Relaxed point defects in TaSr2Cu3O6 (P63/mcm)

Each is one defect in a periodic cell, named by the atoms that it adds and removes. Nearby atoms may have rearranged, and its site needn't be the most stable one. Unless it was free, the lattice is the bulk crystal's, which may come from another functional.

Sr in place of one Ta atom (Cu18O36Sr13Ta5, charge -2, atomic moments summing to 1 μB), loosely relaxed in r2SCAN:
72
Lattice="9.3113 5.3759 0 0 10.7518 0 0 0 11.5034" pbc="T T T"
Sr 0 3.623 -0.001
Sr 3.138 8.938 -0.001
Sr 0.002 10.748 0.004
Ta 6.21 10.751 0.015
Sr 6.177 14.313 0.001
O 2.266 3.921 1.081
O 4.784 5.376 1.081
O 2.267 6.826 1.082
O 5.371 9.297 1.079
O 7.889 10.752 1.079
O 5.371 12.203 1.08
O 8.237 7.24 1.195
O 2.158 10.754 1.195
O 8.238 14.259 1.197
Cu 2.284 3.954 2.885
Cu 4.751 5.376 2.885
Cu 2.281 6.801 2.885
Cu 8.338 7.064 2.93
Cu 5.388 9.333 2.885
Cu 1.949 10.749 2.93
Cu 7.852 10.754 2.886
Cu 5.386 12.176 2.886
Cu 8.339 14.443 2.931
O 2.251 3.899 4.7
O 4.81 5.378 4.7
O 2.252 6.854 4.701
O 8.46 6.854 4.718
O 5.354 9.274 4.702
O 1.706 10.75 4.719
O 7.915 10.754 4.702
O 5.354 12.233 4.702
O 8.46 14.651 4.72
Sr 6.204 3.584 5.75
Ta 6.207 10.753 5.746
Ta 0 0.001 5.751
Sr 0 3.59 5.752
Ta 3.104 5.376 5.752
Sr 0.001 7.164 5.751
Sr 6.204 7.17 5.752
Sr 3.107 8.959 5.753
Sr 3.108 12.545 5.752
O 0.853 1.477 6.783
O 3.957 3.897 6.797
O 1.397 5.376 6.798
O 7.606 5.377 6.782
O 3.957 6.854 6.799
O 0.85 9.276 6.784
O 7.06 9.276 6.799
O 4.503 10.752 6.799
O 7.061 12.23 6.799
Cu 0.972 1.677 8.574
Cu 3.928 3.951 8.613
Cu 1.462 5.376 8.614
Cu 7.373 5.377 8.573
Cu 3.924 6.795 8.615
Cu 0.973 9.068 8.573
Cu 7.032 9.326 8.614
Cu 4.563 10.751 8.615
Cu 7.029 12.173 8.615
O 1.077 1.86 10.309
O 7.165 5.371 10.307
O 1.079 8.889 10.308
O 3.947 3.922 10.42
O 1.428 5.375 10.42
O 3.944 6.828 10.421
O 7.048 9.299 10.418
O 4.533 10.749 10.418
O 7.05 12.204 10.418
Ta 3.107 5.374 11.486
Sr 0.004 7.13 11.5
Sr 6.179 7.186 11.5
Sr 3.144 12.564 11.5

Cu in place of one O atom (Cu19O35Sr12Ta6, charge +1), loosely relaxed in r2SCAN:
72
Lattice="9.3113 5.3759 0 0 10.7518 0 0 0 11.5034" pbc="T T T"
Ta 3.079 5.396 0.032
Sr 9.252 8.987 0.095
Sr 6.139 3.562 0.265
Sr 3.103 8.989 0.355
O 5.142 12.159 0.937
O 2.342 3.695 1.005
O 8.271 6.85 1.022
O 7.88 10.868 1.023
O 4.762 5.481 1.09
O 2.119 6.767 1.111
O 5.46 9.234 1.073
O 8.483 14.657 1.081
Cu 1.872 1.852 1.766
Cu 2.414 3.96 2.842
Cu 8.595 6.758 2.839
Cu 1.456 10.679 2.799
Cu 7.861 10.844 2.843
Cu 5.186 12.085 2.766
Cu 4.727 5.474 2.903
Cu 2.163 6.727 2.926
Cu 5.478 9.263 2.887
Cu 8.609 14.616 2.891
O 5.335 12.134 4.585
O 2.319 3.886 4.658
O 4.818 5.408 4.708
O 2.218 6.783 4.74
O 8.515 6.754 4.668
O 5.405 9.188 4.694
O 1.711 10.608 4.696
O 7.94 10.787 4.66
O 8.56 14.536 4.703
Sr 0.028 3.546 5.633
Sr 6.222 14.282 5.593
Sr 3.13 8.893 5.747
Ta 6.224 10.721 5.691
Sr 3.108 12.478 5.706
Ta 3.127 5.333 5.786
Sr 6.258 7.116 5.829
Ta 0.055 10.675 5.76
Sr 0.017 7.114 5.944
O 0.848 1.447 6.812
O 4.018 3.838 6.787
O 7.616 5.256 6.778
O 7.128 9.276 6.767
O 4.527 10.694 6.771
O 6.987 12.207 6.794
O 1.438 5.252 6.859
O 3.957 6.802 6.869
O 0.891 9.27 6.95
Cu 0.728 1.392 8.628
Cu 4.062 4.049 8.589
Cu 7.665 5.228 8.582
Cu 7.108 9.347 8.581
Cu 4.579 10.544 8.576
Cu 6.92 12.218 8.609
Cu 1.463 5.238 8.672
Cu 3.814 6.848 8.678
Cu 0.954 9.428 8.774
O 4.078 4.067 10.409
O 7.556 5.267 10.415
O 7.103 9.326 10.399
O 4.498 10.515 10.393
O 6.934 12.293 10.429
O 0.765 1.485 10.469
O 1.382 5.286 10.487
O 3.769 6.937 10.503
O 1.013 9.443 10.627
Sr 3.22 12.559 10.742
Sr 6.119 7.2 11.284
Sr 9.289 12.578 11.322
Ta 9.136 5.425 11.486
Ta 6.186 10.744 11.48

Cu in place of one O atom (Cu19O35Sr12Ta6, charge +3), loosely relaxed in r2SCAN:
72
Lattice="9.3113 5.3759 0 0 10.7518 0 0 0 11.5034" pbc="T T T"
Sr 3.129 12.508 0.173
Sr 9.308 12.445 0.289
Sr 6.135 7.156 0.383
O 7.951 10.384 0.94
O 8.608 6.84 1.042
O 2.384 6.887 1.013
O 5.146 9.292 1.037
O 8.436 14.797 1.033
O 2.026 3.901 1.094
O 4.751 5.178 1.094
O 5.439 12.162 1.103
Cu 0.513 2.884 1.768
Cu 2.415 6.763 2.829
Cu 5.31 9.318 2.844
Cu 7.953 10.396 2.775
Cu 8.485 14.721 2.845
Cu 2.35 3.865 2.932
Cu 4.767 5.2 2.901
Cu 8.476 6.669 2.882
Cu 5.367 12.153 2.926
Cu 1.62 1.505 3.416
O 2.342 6.752 4.634
O 5.401 9.227 4.643
O 7.943 10.643 4.588
O 8.574 14.618 4.643
O 2.377 3.764 4.738
O 4.87 5.281 4.694
O 8.488 6.784 4.675
O 1.76 10.869 4.682
O 5.375 12.181 4.737
Sr 3.146 8.939 5.632
Sr 0.061 7.092 5.659
Sr 6.249 7.123 5.702
Ta 6.275 10.683 5.708
Sr 0.044 3.526 5.772
Ta 3.191 5.341 5.77
Ta 0.089 10.686 5.754
Sr 6.293 14.265 5.765
Sr 3.218 12.498 6.064
O 1.461 5.336 6.777
O 7.67 5.334 6.775
O 4 6.838 6.785
O 0.905 9.23 6.836
O 7.103 9.202 6.782
O 4.594 10.617 6.82
O 7.161 12.111 6.804
O 0.855 1.418 6.894
O 4.058 3.924 6.888
Cu 7.639 5.429 8.566
Cu 1.554 5.488 8.578
Cu 4.073 6.673 8.587
Cu 6.801 9.166 8.564
Cu 4.59 10.753 8.62
Cu 7.149 12.047 8.628
Cu 0.877 1.217 8.689
Cu 3.891 3.883 8.686
Cu 0.788 9.297 8.667
O 1.433 5.512 10.405
O 7.37 5.451 10.373
O 4.105 6.645 10.415
O 6.751 9.089 10.384
O 4.477 10.848 10.434
O 0.959 1.32 10.536
O 3.813 3.749 10.505
O 0.809 9.25 10.524
O 7.152 12.081 10.463
Sr 9.184 9.027 10.579
Sr 3.207 8.814 11.025
Ta 9.032 5.33 11.225
Sr 6.13 14.208 11.39
Ta 3.105 5.35 11.494
Ta 6.177 10.669 11.5

Cu in place of one O atom (Cu19O35Sr12Ta6, charge -1), loosely relaxed in r2SCAN:
72
Lattice="9.3113 5.3759 0 0 10.7518 0 0 0 11.5034" pbc="T T T"
Ta 3.004 5.296 0.032
Ta 6.161 10.732 0.055
Sr 6.103 7.141 0.166
Sr 3.087 12.511 0.171
Sr 9.258 12.479 0.206
O 4.761 5.203 1
O 8.446 6.799 1.038
O 2.314 6.897 1.018
O 5.187 9.263 1.021
O 8.127 14.616 1.015
O 2.104 3.972 1.085
O 7.889 10.576 1.069
O 5.463 12.193 1.097
Cu 1.341 9.815 2.068
Cu 4.756 5.134 2.814
Cu 8.919 6.675 2.83
Cu 2.325 7.107 2.829
Cu 5.149 9.389 2.839
Cu 8.365 14.707 2.836
Cu 2.612 3.208 2.898
Cu 7.887 10.627 2.876
Cu 4.581 12.454 2.895
Cu 2.345 11.595 3.081
O 4.85 5.346 4.616
O 2.352 6.983 4.647
O 2.21 4.041 4.66
O 8.654 6.898 4.655
O 5.308 9.352 4.653
O 7.971 10.698 4.68
O 5.491 12.272 4.66
O 8.482 14.715 4.653
O 1.775 10.714 4.787
Ta 3.125 5.416 5.644
Sr 0.04 7.196 5.621
Sr 6.263 7.206 5.573
Ta 0.093 10.778 5.731
Ta 6.227 10.813 5.678
Sr 3.154 1.86 5.791
Sr 6.253 3.622 5.81
Sr 0.047 3.62 5.889
Sr 3.153 8.994 5.933
O 3.972 3.968 6.781
O 1.463 5.507 6.795
O 7.628 5.473 6.767
O 4.077 6.853 6.768
O 7.035 9.272 6.793
O 4.57 10.845 6.826
O 7.156 12.231 6.788
O 0.892 1.467 6.914
O 0.8 9.25 6.863
Cu 3.835 3.933 8.587
Cu 1.429 5.515 8.609
Cu 7.631 5.458 8.574
Cu 4.043 6.728 8.581
Cu 6.953 9.249 8.613
Cu 4.581 10.85 8.634
Cu 7.145 12.107 8.599
Cu 0.906 1.26 8.725
Cu 0.693 9.256 8.679
O 3.756 3.796 10.399
O 1.323 5.428 10.424
O 7.483 5.383 10.394
O 3.998 6.719 10.399
O 6.948 9.177 10.438
O 4.473 10.823 10.441
O 7.108 12.101 10.418
O 0.71 9.178 10.51
O 0.934 1.248 10.569
Sr 3.102 8.872 11.128
Sr 6.058 14.212 11.244
Sr 9.273 8.897 11.338
Ta 9.087 5.282 11.477

Cu in place of one O atom (Cu19O35Sr12Ta6, charge -3), loosely relaxed in r2SCAN:
72
Lattice="9.3113 5.3759 0 0 10.7518 0 0 0 11.5034" pbc="T T T"
Ta 2.966 5.264 0.077
Sr 6.062 7.119 0.054
Ta 6.139 10.68 0.073
Sr 9.253 12.485 0.124
Ta 9.05 5.325 0.153
Sr 3.056 12.443 0.204
O 4.752 5.193 1.001
O 2.253 6.769 1.042
O 5.257 9.253 1.036
O 8.12 14.557 1.041
O 2.116 3.881 1.112
O 8.248 6.822 1.078
O 7.895 10.61 1.062
O 5.45 12.191 1.064
Cu 1.611 9.903 2.039
Cu 0.159 1.073 2.695
Cu 4.067 9.597 2.71
Cu 4.775 5.132 2.812
Cu 2.419 7.786 2.788
Cu 8.591 14.715 2.839
Cu 2.544 3.087 2.925
Cu 7.945 10.706 2.86
Cu 4.676 12.394 2.885
Cu 2.539 11.507 3.282
O 5.363 9.407 4.52
O 4.881 5.327 4.611
O 2.33 6.864 4.563
O 8.683 6.868 4.568
O 2.271 3.95 4.696
O 8.007 10.75 4.659
O 5.479 12.323 4.692
O 8.547 14.717 4.685
O 1.809 10.839 4.989
Sr 6.27 7.235 5.471
Ta 3.127 5.428 5.598
Ta 6.211 10.77 5.589
Sr 0.062 7.209 5.703
Sr 3.146 8.989 5.749
Ta 0.062 0.087 5.757
Sr 0.052 3.619 5.802
Sr 6.285 14.368 5.836
Sr 3.179 1.881 5.965
O 4.077 6.883 6.718
O 7.051 9.258 6.746
O 4.028 4.011 6.824
O 1.479 5.466 6.787
O 7.591 5.53 6.761
O 4.592 10.765 6.8
O 7.169 12.215 6.781
O 0.793 9.273 6.91
O 0.801 1.554 6.981
Cu 4.007 6.724 8.534
Cu 3.857 3.921 8.625
Cu 1.425 5.412 8.603
Cu 7.579 5.462 8.578
Cu 7.002 9.252 8.58
Cu 4.596 10.774 8.613
Cu 7.144 12.088 8.587
Cu 0.721 9.309 8.727
Cu 0.82 1.325 8.787
O 3.743 3.725 10.425
O 1.297 5.337 10.42
O 7.479 5.356 10.399
O 3.924 6.668 10.354
O 6.971 9.177 10.409
O 4.456 10.769 10.424
O 7.095 12.087 10.401
O 0.853 1.276 10.631
O 0.723 9.25 10.565
Sr 3.096 8.816 11.169
Sr 6.064 14.203 11.218
Sr 9.243 8.865 11.427

Cu in place of one O atom (Cu19O35Sr12Ta6, charge +2, atomic moments summing to 0.7 μB), loosely relaxed in r2SCAN:
72
Lattice="9.3113 5.3759 0 0 10.7518 0 0 0 11.5034" pbc="T T T"
Ta 3.073 5.371 0.038
Sr 9.251 8.965 0.082
Sr 3.102 8.934 0.305
Sr 6.104 14.264 0.321
O 8.341 6.747 0.961
O 7.856 10.835 1.023
O 5.108 12.113 0.974
O 8.516 14.68 1.022
O 2.339 3.678 1.066
O 4.756 5.46 1.102
O 2.119 6.747 1.123
O 5.432 9.217 1.076
Cu 1.834 1.949 1.965
Cu 8.676 6.726 2.763
Cu 7.848 10.842 2.842
Cu 5.13 12.062 2.801
Cu 8.65 14.625 2.835
Cu 2.451 4.034 2.907
Cu 4.733 5.488 2.912
Cu 2.179 6.752 2.939
Cu 5.451 9.261 2.887
Cu 1.476 10.661 2.897
O 8.561 6.774 4.589
O 5.315 12.145 4.61
O 8.602 14.572 4.646
O 2.343 3.904 4.714
O 4.831 5.439 4.712
O 2.243 6.81 4.749
O 5.409 9.217 4.692
O 1.778 10.672 4.733
O 7.936 10.811 4.655
Sr 6.236 14.295 5.544
Sr 0.035 3.579 5.63
Ta 0.058 10.699 5.748
Ta 6.231 10.74 5.71
Ta 3.15 5.37 5.817
Sr 6.271 7.155 5.796
Sr 3.153 8.913 5.764
Sr 3.132 12.516 5.813
Sr 0.021 7.129 5.917
O 7.623 5.283 6.724
O 0.81 1.469 6.814
O 4.069 3.885 6.798
O 7.14 9.293 6.77
O 4.542 10.703 6.789
O 6.995 12.238 6.794
O 1.447 5.287 6.861
O 3.993 6.839 6.876
O 0.878 9.286 6.91
Cu 7.625 5.231 8.527
Cu 0.705 1.364 8.627
Cu 4.089 4.064 8.599
Cu 7.098 9.337 8.584
Cu 4.579 10.539 8.585
Cu 6.904 12.221 8.612
Cu 1.473 5.239 8.673
Cu 3.837 6.843 8.681
Cu 0.914 9.424 8.726
O 7.41 5.229 10.34
O 4.073 4.041 10.424
O 7.083 9.292 10.407
O 4.47 10.497 10.399
O 6.908 12.276 10.44
O 0.788 1.446 10.469
O 1.384 5.25 10.493
O 3.77 6.905 10.508
O 0.998 9.389 10.573
Sr 3.227 12.555 10.792
Ta 9.038 5.352 11.268
Sr 6.09 7.189 11.332
Sr 9.279 12.52 11.33
Ta 6.166 10.72 11.467

Cu in place of one O atom (Cu19O35Sr12Ta6, charge -2, atomic moments summing to 0.8 μB), loosely relaxed in r2SCAN:
72
Lattice="9.3113 5.3759 0 0 10.7518 0 0 0 11.5034" pbc="T T T"
Ta 2.979 5.275 0.051
Ta 9.062 5.331 0.11
Sr 6.072 7.118 0.062
Ta 6.143 10.658 0.057
Sr 9.261 12.488 0.07
Sr 3.053 12.449 0.195
O 4.754 5.217 0.997
O 2.236 6.748 1.033
O 5.275 9.247 1.047
O 8.18 14.562 1.045
O 2.141 3.857 1.102
O 8.267 6.801 1.084
O 7.883 10.644 1.059
O 5.394 12.19 1.079
Cu 1.662 9.937 2.107
Cu 0.277 1.154 2.642
Cu 4.08 9.561 2.703
Cu 4.78 5.225 2.801
Cu 2.388 7.759 2.781
Cu 8.632 14.715 2.839
Cu 2.246 3.233 2.921
Cu 7.89 10.734 2.861
Cu 5.014 12.194 2.909
Cu 2.645 11.597 3.283
O 2.292 6.809 4.547
O 8.678 6.862 4.545
O 5.358 9.389 4.527
O 4.865 5.343 4.598
O 2.312 3.854 4.725
O 7.95 10.776 4.662
O 5.32 12.289 4.74
O 8.581 14.71 4.675
O 1.841 10.92 4.98
Sr 6.264 7.213 5.484
Ta 3.124 5.417 5.603
Ta 6.182 10.728 5.632
Ta 0.071 0.105 5.728
Sr 0.034 3.612 5.741
Sr 0.041 7.199 5.742
Sr 3.115 8.979 5.699
Sr 6.273 14.372 5.773
Sr 3.151 1.873 6.155
O 4.043 6.877 6.703
O 7.044 9.256 6.747
O 4.061 4.036 6.837
O 1.465 5.424 6.768
O 7.601 5.502 6.755
O 4.572 10.702 6.838
O 7.097 12.23 6.772
O 0.826 9.285 6.87
O 0.757 1.571 6.978
Cu 3.997 6.721 8.522
Cu 3.912 3.954 8.641
Cu 1.429 5.365 8.586
Cu 7.601 5.442 8.576
Cu 6.999 9.261 8.581
Cu 4.58 10.741 8.647
Cu 7.067 12.12 8.586
Cu 0.767 9.339 8.686
Cu 0.787 1.345 8.778
O 3.929 6.665 10.346
O 3.775 3.726 10.434
O 1.309 5.313 10.406
O 7.496 5.351 10.404
O 6.974 9.191 10.413
O 7.058 12.098 10.406
O 0.752 9.27 10.531
O 4.443 10.759 10.454
O 0.858 1.299 10.619
Sr 3.095 8.803 11.186
Sr 6.075 14.214 11.265
Sr 9.246 8.869 11.461

Cu in place of one O atom (Cu19O35Sr12Ta6, charge -4, atomic moments summing to 0.7 μB), loosely relaxed in r2SCAN:
72
Lattice="9.3113 5.3759 0 0 10.7518 0 0 0 11.5034" pbc="T T T"
Sr 6.063 7.103 0.032
Ta 2.96 5.26 0.078
Ta 6.136 10.674 0.078
Sr 9.25 12.492 0.125
Ta 9.088 5.303 0.225
Sr 3.045 12.424 0.237
O 4.741 5.186 1.002
O 2.253 6.763 1.038
O 5.246 9.245 1.026
O 2.102 3.883 1.111
O 8.212 6.862 1.083
O 7.891 10.602 1.065
O 5.456 12.176 1.075
O 8.107 14.53 1.054
Cu 1.618 9.917 1.98
Cu 4.035 9.624 2.629
Cu 0.127 1.056 2.682
Cu 4.753 5.055 2.82
Cu 2.424 7.8 2.778
Cu 8.606 14.729 2.839
Cu 2.599 3.111 2.932
Cu 7.956 10.695 2.862
Cu 4.64 12.448 2.896
Cu 2.501 11.51 3.275
O 5.403 9.393 4.547
O 4.887 5.328 4.618
O 2.336 6.862 4.554
O 8.679 6.89 4.589
O 2.259 3.96 4.719
O 8.029 10.738 4.661
O 5.51 12.315 4.701
O 8.544 14.738 4.688
O 1.824 10.884 5.036
Sr 6.285 7.235 5.483
Ta 3.133 5.438 5.595
Ta 6.231 10.768 5.593
Sr 0.068 7.219 5.666
Sr 3.16 9.008 5.695
Ta 0.068 0.106 5.771
Sr 0.067 3.622 5.83
Sr 6.3 14.37 5.841
Sr 3.198 1.897 5.961
O 4.078 6.906 6.706
O 4.04 4.026 6.832
O 1.485 5.497 6.791
O 7.596 5.532 6.777
O 7.075 9.258 6.753
O 4.605 10.77 6.8
O 7.196 12.22 6.782
O 0.801 9.261 6.86
O 0.797 1.565 7.017
Cu 4.003 6.726 8.52
Cu 3.866 3.923 8.634
Cu 1.422 5.435 8.606
Cu 7.593 5.421 8.601
Cu 7.02 9.254 8.581
Cu 4.605 10.778 8.613
Cu 7.16 12.094 8.588
Cu 0.643 9.264 8.674
Cu 0.803 1.323 8.823
O 3.912 6.657 10.339
O 3.741 3.708 10.431
O 1.288 5.331 10.419
O 7.486 5.343 10.418
O 6.972 9.176 10.405
O 4.451 10.768 10.422
O 7.088 12.079 10.402
O 0.668 9.196 10.496
O 0.853 1.27 10.658
Sr 3.034 8.822 11.107
Sr 6.074 14.207 11.223
Sr 9.234 8.842 11.439

Cu in place of one Sr atom (Cu19O36Sr11Ta6, charge -1), loosely relaxed in r2SCAN:
72
Lattice="9.3113 5.3759 0 0 10.7518 0 0 0 11.5034" pbc="T T T"
Sr 2.951 1.918 0.016
Sr 0.03 6.973 0.031
Sr 6.226 14.338 0.067
O 4.93 5.484 1.02
O 8.614 6.948 1.012
O 5.337 9.305 1.048
O 7.895 10.581 1.028
O 5.303 12.236 1.036
O 2.401 4.027 1.1
O 2.308 6.885 1.079
O 1.709 10.729 1.092
O 8.498 14.601 1.062
Cu 8.534 8.821 1.211
Cu 4.819 5.453 2.83
Cu 8.538 6.793 2.831
Cu 7.82 10.729 2.842
Cu 5.339 12.182 2.841
Cu 2.346 3.98 2.886
Cu 2.318 6.855 2.889
Cu 5.37 9.321 2.858
Cu 1.675 10.721 2.902
Cu 8.521 14.669 2.864
O 8.427 6.788 4.648
O 2.307 3.88 4.691
O 4.8 5.397 4.655
O 2.256 6.86 4.705
O 5.35 9.282 4.676
O 1.719 10.743 4.716
O 7.902 10.845 4.654
O 5.345 12.222 4.663
O 8.49 14.644 4.684
Sr 0.002 3.591 5.561
Sr 6.215 3.591 5.685
Ta 3.123 5.377 5.748
Sr 6.213 7.161 5.747
Ta 6.211 10.768 5.726
Sr 3.109 1.8 5.785
Sr 0.008 7.169 5.805
Sr 3.109 8.957 5.757
Ta -0.001 10.746 5.759
O 0.82 1.539 6.734
O 7.12 9.271 6.702
O 4.003 3.922 6.808
O 1.386 5.327 6.751
O 7.616 5.358 6.829
O 3.964 6.844 6.815
O 0.855 9.289 6.841
O 4.521 10.749 6.804
O 7.026 12.231 6.833
Cu 0.865 1.349 8.533
Cu 6.956 9.343 8.502
Cu 4.009 3.966 8.627
Cu 1.525 5.422 8.557
Cu 3.984 6.835 8.637
Cu 4.501 10.801 8.619
Cu 7.677 5.356 8.653
Cu 0.825 9.266 8.663
Cu 7.018 12.182 8.661
O 0.953 1.201 10.312
O 1.599 5.523 10.344
O 6.791 9.355 10.282
O 4.024 3.926 10.437
O 4.069 6.932 10.442
O 4.389 10.851 10.435
O 7.633 5.353 10.472
O 0.833 9.15 10.478
O 7.072 12.234 10.484
Sr 6.311 7.226 11.398
Ta 6.101 10.75 11.416
Ta 3.155 5.417 11.484
Sr 3.103 8.959 11.483
Ta 0.064 10.697 11.468

Cu in place of one Ta atom (Cu19O36Sr12Ta5, charge -4), loosely relaxed in r2SCAN:
72
Lattice="9.3113 5.3759 0 0 10.7518 0 0 0 11.5034" pbc="T T T"
Ta 3.106 5.374 -0.001
Cu 9.31 5.39 0.002
Sr 6.258 7.141 0.008
Sr 0.005 7.236 0.013
Sr 3.042 12.506 0.007
O 5.363 9.3 1.048
O 7.901 10.755 1.044
O 5.368 12.222 1.045
O 2.259 3.917 1.101
O 4.79 5.363 1.099
O 2.268 6.831 1.1
O 8.369 14.496 1.115
O 8.299 7.137 1.19
O 1.976 10.741 1.156
Cu 2.27 3.942 2.91
Cu 4.766 5.362 2.905
Cu 2.284 6.811 2.904
Cu 8.365 7.033 2.933
Cu 5.386 9.327 2.857
Cu 1.874 10.745 2.906
Cu 7.864 10.736 2.854
Cu 5.387 12.188 2.855
Cu 8.397 14.552 2.87
O 2.246 3.908 4.731
O 4.802 5.371 4.724
O 2.266 6.85 4.722
O 8.47 6.877 4.745
O 5.342 9.265 4.682
O 7.924 10.728 4.679
O 1.713 10.754 4.724
O 5.355 12.24 4.68
O 8.448 14.663 4.695
Ta 0 -0.001 5.75
Sr 6.224 7.157 5.74
Ta 6.208 10.75 5.699
Sr 3.091 12.535 5.747
Sr 9.308 12.556 5.694
Sr 0.005 3.57 5.805
Sr 6.222 3.592 5.753
Ta 3.105 5.376 5.801
Sr 3.09 8.969 5.764
O 0.864 1.462 6.805
O 3.959 3.886 6.821
O 1.388 5.398 6.822
O 7.6 5.371 6.778
O 3.97 6.861 6.82
O 0.841 9.249 6.755
O 7.047 9.278 6.779
O 4.512 10.755 6.777
O 7.068 12.219 6.767
Cu 0.918 1.578 8.629
Cu 3.927 3.938 8.646
Cu 1.452 5.387 8.647
Cu 7.439 5.381 8.596
Cu 3.927 6.8 8.644
Cu 0.947 9.092 8.566
Cu 7.03 9.315 8.598
Cu 4.55 10.766 8.597
Cu 7.044 12.184 8.589
O 7.338 5.389 10.346
O 1.018 8.985 10.308
O 0.948 1.636 10.385
O 7.044 9.296 10.402
O 4.528 10.762 10.403
O 7.056 12.211 10.397
O 3.948 3.907 10.456
O 1.416 5.371 10.457
O 3.953 6.829 10.453
Sr 9.305 8.893 11.489
Sr 3.056 8.985 11.496
Ta 6.212 10.756 11.502
Sr 6.277 14.372 11.493

Cu in place of one Ta atom (Cu19O36Sr12Ta5, charge -2), loosely relaxed in r2SCAN:
72
Lattice="9.3113 5.3759 0 0 10.7518 0 0 0 11.5034" pbc="T T T"
Sr 9.307 8.891 0.006
Sr 3.06 8.991 0.005
Ta 6.213 10.756 0.011
Sr 3.056 12.506 0.011
O 2.257 3.91 1.074
O 4.792 5.373 1.07
O 2.259 6.834 1.071
O 8.404 6.938 1.097
O 5.368 9.286 1.066
O 1.845 10.747 1.114
O 7.912 10.755 1.064
O 5.368 12.226 1.065
O 8.438 14.615 1.066
Cu 8.523 14.754 2.832
Cu 2.281 3.95 2.883
Cu 4.748 5.374 2.877
Cu 2.281 6.799 2.879
Cu 8.493 6.807 2.856
Cu 5.388 9.33 2.874
Cu 7.86 10.749 2.872
Cu 1.682 10.756 2.87
Cu 5.383 12.179 2.873
O 2.252 3.9 4.702
O 4.805 5.377 4.695
O 2.255 6.851 4.698
O 8.471 6.854 4.693
O 5.353 9.274 4.693
O 7.915 10.749 4.691
O 1.707 10.759 4.706
O 5.352 12.229 4.692
O 8.469 14.663 4.67
Sr 6.22 3.591 5.737
Sr 0.001 7.181 5.739
Sr 6.222 7.159 5.743
Ta 6.207 10.751 5.742
Ta 0.001 0 5.75
Sr 3.092 1.786 5.763
Sr 0.001 3.57 5.761
Ta 3.105 5.377 5.758
Sr 3.091 8.968 5.754
O 0.843 1.465 6.831
O 3.961 3.9 6.81
O 1.398 5.379 6.811
O 7.606 5.37 6.795
O 3.96 6.854 6.808
O 0.842 9.273 6.808
O 7.058 9.276 6.802
O 4.507 10.751 6.804
O 7.061 12.229 6.797
Cu 3.931 3.949 8.629
Cu 1.455 5.378 8.63
Cu 7.633 5.373 8.631
Cu 3.925 6.799 8.627
Cu 0.822 9.317 8.644
Cu 7.032 9.327 8.621
Cu 4.567 10.753 8.622
Cu 7.032 12.177 8.616
Cu 0.79 1.372 8.669
O 0.877 1.511 10.436
O 3.948 3.901 10.437
O 1.403 5.37 10.438
O 7.472 5.379 10.388
O 3.948 6.84 10.436
O 0.913 9.185 10.403
O 7.056 9.293 10.429
O 4.525 10.754 10.429
O 7.058 12.216 10.425
Cu 0.002 0.001 11.502
Sr 6.261 3.618 11.492
Ta 3.103 5.371 11.492
Sr 6.259 7.14 11.499
Sr 0.004 7.234 11.498

Cu in place of one Ta atom (Cu19O36Sr12Ta5, charge -3, atomic moments summing to 1 μB), relaxed in r2SCAN:
72
Lattice="9.3113 5.3759 0 0 10.7518 0 0 0 11.5034" pbc="T T T"
Sr 0.002 3.483 0.021
Sr 6.241 3.619 0.033
Ta 3.079 5.376 0.005
Sr 3.071 8.996 0.018
O 8.402 6.854 1.036
O 5.416 9.276 1.039
O 7.943 10.76 1.039
O 5.399 12.208 1.045
O 8.429 14.632 1.038
O 2.248 3.906 1.104
O 4.762 5.384 1.086
O 2.229 6.835 1.105
O 2.352 10.768 1.318
Cu 8.48 6.778 2.815
Cu 5.354 9.342 2.845
Cu 7.868 10.762 2.846
Cu 8.52 14.705 2.818
Cu 2.289 3.929 2.918
Cu 4.727 5.384 2.881
Cu 2.256 6.807 2.918
Cu 5.301 12.132 2.851
Cu 2.061 10.767 3.027
O 2.28 3.887 4.743
O 4.793 5.39 4.691
O 2.254 6.851 4.742
O 8.507 6.852 4.653
O 5.326 9.279 4.671
O 7.912 10.766 4.669
O 5.294 12.209 4.676
O 8.535 14.637 4.654
O 1.754 10.769 4.816
Sr 6.229 14.331 5.612
Sr 0.001 3.571 5.721
Sr 6.228 7.17 5.676
Ta 6.195 10.752 5.706
Ta 0.001 0.001 5.751
Ta 3.12 5.377 5.797
Sr 3.087 8.96 5.822
Sr 9.31 12.558 5.781
Sr 3.086 1.796 5.889
O 7.56 5.36 6.683
O 0.779 1.492 6.846
O 4.02 3.92 6.824
O 1.403 5.364 6.831
O 3.99 6.851 6.828
O 0.809 9.277 6.846
O 7.06 9.278 6.76
O 4.522 10.738 6.81
O 7.034 12.241 6.761
Cu 7.253 5.359 8.472
Cu 4.011 3.995 8.649
Cu 7.058 9.321 8.585
Cu 4.588 10.743 8.62
Cu 7.024 12.199 8.587
Cu 0.792 1.422 8.683
Cu 1.447 5.367 8.653
Cu 3.962 6.786 8.654
Cu 0.837 9.349 8.684
O 6.961 5.356 10.182
O 7.086 9.29 10.398
O 4.55 10.742 10.415
O 7.066 12.221 10.401
O 0.887 1.495 10.462
O 3.913 3.916 10.455
O 1.371 5.366 10.46
O 3.897 6.849 10.46
O 0.915 9.27 10.464
Sr 6.242 7.128 11.486
Sr 0.004 7.267 11.48
Cu 0.003 10.75 11.499
Ta 6.235 10.75 11.495
Sr 3.07 12.507 11.473
